Relaxed surfaces of KBa3TaSn2O10 (I4mm)

Miller indices refer to the conventional cell with roughly a = 4.1 Å, c = 30.0 Å. A slab's termination, or an adsorbate's site, needn't be the most stable one. Unless it was free, the lattice is the bulk crystal's, which may come from another functional.

A (001) slab (3 Ba, 1 K, 10 O, 2 Sn and 1 Ta atoms), relaxed in r2SCAN with the first 7 atoms held:
17
Lattice="4.0926 0 0 0 4.0926 0 0 0 28.1555" pbc="T T F"
O 2.046 2.046 11.928
Ba 0 0 12.009
O 2.046 0 14
O 0 2.046 14
Sn 2.046 2.046 14.041
Ba 0 0 16.132
O 2.046 2.046 16.1
K 0 0 7.821
O 2.046 2.046 7.976
Ta 2.046 2.046 9.801
O 2.046 0 9.959
O 0 2.046 9.959
O 2.046 0 18.189
O 0 2.046 18.189
Sn 2.046 2.046 18.204
Ba 0 0 20.15
O 2.046 2.046 20.254

A (110) slab (12 Ba, 4 K, 40 O, 8 Sn and 4 Ta atoms), relaxed in r2SCAN:
68
Lattice="5.7878 0 0 -2.8939 14.9849 0 0 0 27.3757" pbc="T T F"
O 4.202 6.121 8.09
O -1.696 10.386 8.205
O 1.644 2.063 8.251
Ba 2.938 8.27 9.063
K 0.093 14.935 9.116
Ba 2.979 4.119 9.179
O 5.605 0.199 9.293
O 0.144 8.236 9.278
Ba 2.887 12.409 9.333
O -0.078 3.973 9.355
Sn -0.148 6.176 9.376
Sn -0.146 10.347 9.407
Ta 0.311 1.994 9.479
O 0.146 12.345 9.465
O 1.564 6.048 10.457
O 1.617 10.244 10.498
O 4.208 2.13 10.734
O 1.363 2.034 11.023
O 4.449 6.163 10.994
O -1.29 10.245 11.058
Ta 3.04 1.956 12.244
O 2.849 4.084 12.224
Sn 2.834 6.158 12.207
O 2.814 8.205 12.206
Sn 2.83 10.315 12.206
O 2.848 12.355 12.165
O 2.927 0.101 12.297
Ba -0.001 4.126 12.275
Ba -0.039 8.244 12.272
Ba -0.012 12.359 12.254
K -2.858 14.982 12.263
O 1.287 6.144 13.545
O 1.252 10.289 13.525
O 4.424 2.127 13.599
O 1.53 2.127 13.776
O 4.181 6.144 13.83
O -1.642 10.289 13.851
O 0.033 0.101 15.079
Ta 0.147 1.956 15.131
Ba 2.893 4.126 15.101
Ba 2.855 8.244 15.104
Ba 2.882 12.359 15.122
K 0.036 14.982 15.113
O -0.045 4.084 15.152
Sn -0.06 6.158 15.168
O -0.08 8.205 15.17
Sn -0.064 10.315 15.17
O -0.046 12.355 15.211
O 1.604 10.245 16.318
O 4.257 2.034 16.353
O 1.555 6.163 16.382
O 1.314 2.13 16.641
O 4.458 6.048 16.919
O -1.277 10.244 16.877
Ta 3.205 1.994 17.897
O 3.04 12.345 17.91
O 2.816 3.973 18.02
Sn 2.746 6.176 18
Sn 2.748 10.347 17.969
Ba -0.007 12.409 18.042
O 2.711 0.199 18.083
O 3.038 8.236 18.098
Ba 0.085 4.119 18.196
Ba 0.044 8.27 18.312
K -2.801 14.935 18.26
O 4.538 2.063 19.124
O 1.198 10.386 19.171
O 1.308 6.121 19.286

A (100) slab (15 Ba, 5 K, 50 O, 10 Sn and 5 Ta atoms), relaxed in r2SCAN:
85
Lattice="4.0926 0 0 0 29.9699 0 0 0 23.9853" pbc="T T F"
O 0 0.25 7.726
O 0 4.037 7.783
O 2.046 6.048 7.848
O 2.046 25.446 7.819
Sn 0 6.147 7.868
O 0 8.149 7.859
O 2.046 10.169 7.871
Sn 0 10.263 7.918
K 0 14.911 7.914
O 2.046 21.21 7.883
O 2.046 2.136 8.035
O 0 12.245 8.047
O 2.046 17.202 8.041
Ba 0 23.178 7.986
Ba 0 27.284 7.987
Ta 0 2.057 8.081
Ba 0 19.071 8.052
K 2.046 0.04 9.912
Ba 2.046 4.21 9.898
O 0 6.031 9.913
Ba 2.046 8.231 9.878
O 0 10.107 9.946
Ba 2.046 12.262 9.878
O 2.046 15.04 9.894
Ta 2.046 16.902 9.925
O 0 21.22 9.937
Sn 2.046 21.171 9.925
O 2.046 23.298 9.885
O 0 25.353 9.92
Sn 2.046 25.371 9.885
O 2.046 27.448 9.882
O 0 2.083 9.973
O 0 17.089 9.988
O 2.046 19.105 9.997
O 0 0.124 11.993
Ta 0 1.982 11.993
O 2.046 2.081 11.993
O 0 4.018 11.993
O 2.046 6.042 11.993
Sn 0 6.15 11.993
O 0 8.143 11.993
O 2.046 10.182 11.993
Sn 0 10.277 11.993
O 0 12.296 11.993
K 0 14.966 11.993
O 2.046 17.082 11.993
Ba 0 19.073 11.993
O 2.046 21.285 11.993
Ba 0 23.255 11.993
O 2.046 25.392 11.993
Ba 0 27.304 11.993
O 0 2.083 14.012
O 0 10.107 14.04
O 0 17.089 13.997
O 2.046 19.105 13.988
O 0 21.22 14.048
K 2.046 0.04 14.074
Ba 2.046 4.21 14.087
O 0 6.031 14.072
Ba 2.046 8.231 14.108
Ba 2.046 12.262 14.108
O 2.046 15.04 14.092
Ta 2.046 16.902 14.06
Sn 2.046 21.171 14.06
O 2.046 23.298 14.101
O 0 25.353 14.065
Sn 2.046 25.371 14.101
O 2.046 27.448 14.104
Ta 0 2.057 15.904
O 0 12.245 15.938
O 2.046 17.202 15.944
Ba 0 19.071 15.933
O 2.046 2.136 15.95
Ba 0 23.178 15.999
Ba 0 27.284 15.999
O 2.046 6.048 16.138
Sn 0 6.147 16.117
O 0 8.149 16.126
O 2.046 10.169 16.114
Sn 0 10.263 16.067
K 0 14.911 16.071
O 2.046 21.21 16.103
O 0 4.037 16.203
O 2.046 25.446 16.166
O 0 0.25 16.259

A (101) slab (18 Ba, 6 K, 60 O, 12 Sn and 6 Ta atoms), relaxed in r2SCAN with the first 36 atoms held:
102
Lattice="8.1853 0 0 -2.0463 15.124 0 0 0 27.965" pbc="T T F"
K 0 14.317 11.955
K 4.093 14.317 11.955
O 0 1.24 12.235
O 4.093 1.24 12.235
Ba 2.046 3.264 12.511
Ba 6.139 3.264 12.511
O 0 5.237 12.78
O 4.093 5.237 12.78
Ba 2.046 7.349 13.069
Ba 6.139 7.349 13.069
O 0 9.357 13.343
O 4.093 9.357 13.343
Ba 2.046 11.38 13.619
Ba 6.139 11.38 13.619
O 2.046 14.124 13.994
O 6.139 14.124 13.994
Ta 0 0.838 14.245
Ta 4.093 0.838 14.245
O 2.046 0.963 14.262
O 6.139 0.963 14.262
O 0 2.907 14.527
O 4.093 2.907 14.527
Sn 0 5 14.813
O 2.046 4.96 14.808
Sn 4.093 5 14.813
O 6.139 4.96 14.808
O 0 7.04 15.092
O 4.093 7.04 15.092
Sn 0 9.136 15.378
O 2.046 9.08 15.37
Sn 4.093 9.136 15.378
O 6.139 9.08 15.37
O 0 11.158 15.654
O 4.093 11.158 15.654
K 0 13.763 16.01
K 4.093 13.763 16.01
K 2.047 0.071 7.923
O 0.092 1.871 8.32
O 3.999 1.87 8.32
Ba 6.14 3.703 8.568
Ba 2.046 3.788 8.606
O -0.003 5.816 8.696
O 4.096 5.818 8.697
Ba 2.047 7.823 9.098
Ba 6.138 7.807 9.09
O 0.004 9.987 9.231
O 4.089 9.972 9.236
Ba 2.057 11.844 9.726
Ba 6.129 11.841 9.724
O -1.93 14.583 9.905
O 1.929 14.583 9.906
Ta -0.007 1.323 10.121
Ta 4.102 1.323 10.121
O 6.139 1.467 10.233
O 2.046 1.526 10.275
O -0.032 3.465 10.504
O 4.123 3.465 10.504
Sn -0.006 5.528 10.719
O 2.046 5.543 10.743
Sn 4.098 5.527 10.72
O 6.139 5.569 10.743
O 0.008 7.607 10.983
O 4.084 7.602 10.988
O 2.047 9.635 11.302
O 6.138 9.624 11.295
Sn 0 9.671 11.279
Sn 4.093 9.665 11.282
O -0.004 11.718 11.545
O 4.097 11.722 11.539
O 0.014 0.644 16.283
O 4.112 0.647 16.284
Ba 2.034 2.795 16.573
Ba 6.126 2.799 16.563
O 0.002 4.621 16.857
O 4.096 4.617 16.854
Ba 2.056 6.798 17.173
Ba 6.14 6.8 17.173
O 0.005 8.678 17.385
O 4.095 8.695 17.384
Ba 2.006 10.817 17.966
Ba 6.201 10.821 17.97
O 2.08 0.506 18.131
O 6.179 0.615 18.148
Ta 3.999 0.501 18.187
Ta 8.094 0.5 18.187
O 2.205 13.883 18.688
O 6.069 13.867 18.696
O 0.065 2.365 18.786
O 4.101 2.369 18.777
O 6.154 4.344 18.88
Sn 0.012 4.443 18.891
O 2.057 4.38 18.873
Sn 4.104 4.453 18.89
O -0.002 6.416 19.201
O 4.115 6.423 19.178
O 2.069 8.412 19.434
O 6.132 8.426 19.432
Sn 0.008 8.455 19.425
Sn 4.1 8.501 19.408
O 0.012 10.402 19.602
O 4.098 10.488 19.594
K 4.114 12.955 20.354
